Relaxed surfaces of MgMoS4 (C2/m)

Miller indices refer to the conventional cell with roughly a = 11.2 Å, b = 7.8 Å, c = 6.2 Å, beta = 91.5°. A slab's termination, or an adsorbate's site, needn't be the most stable one. Unless it was free, the lattice is the bulk crystal's, which may come from another functional.

A (111) slab (6 Mg, 6 Mo and 24 S atoms), relaxed in r2SCAN+rVV10:
36
Lattice="6.9353 0 0 -2.747 9.0406 0 0 0 27.3966" pbc="T T F"
S -0.104 3.185 7.353
S 3.286 2.325 7.826
S 3.085 8.717 8.04
Mg 0.927 1.061 8.444
Mo 4.029 0.57 8.937
S -0.321 8.125 8.94
Mo 0.253 3.974 9.337
S 1.854 5.42 9.317
S 5.317 4.939 10.104
Mg 3.26 3.402 10.31
S 0.878 2.301 10.646
S 4.435 1.217 10.978
S 4.152 7.931 11.772
S 0.784 6.969 12.407
Mg -1.583 5.743 12.562
S 3.265 4.262 12.771
S -0.19 3.784 13.601
Mo 1.415 5.232 13.602
S 1.972 0.998 13.795
Mo -2.38 8.59 13.795
S 5.453 0.52 14.626
Mg 0.618 8.079 14.835
S -1.749 6.854 14.99
S 1.818 5.891 15.625
S 4.283 3.565 16.419
S 0.904 2.48 16.75
Mg 5.458 1.379 17.087
S 0.654 8.883 17.292
Mo 1.529 0.808 18.06
S 4.117 8.403 18.08
Mo 4.689 4.211 18.46
S -0.644 5.697 18.457
Mg 0.856 3.721 18.953
S 2.886 5.105 19.356
S 5.432 2.456 19.57
S 1.887 1.596 20.044
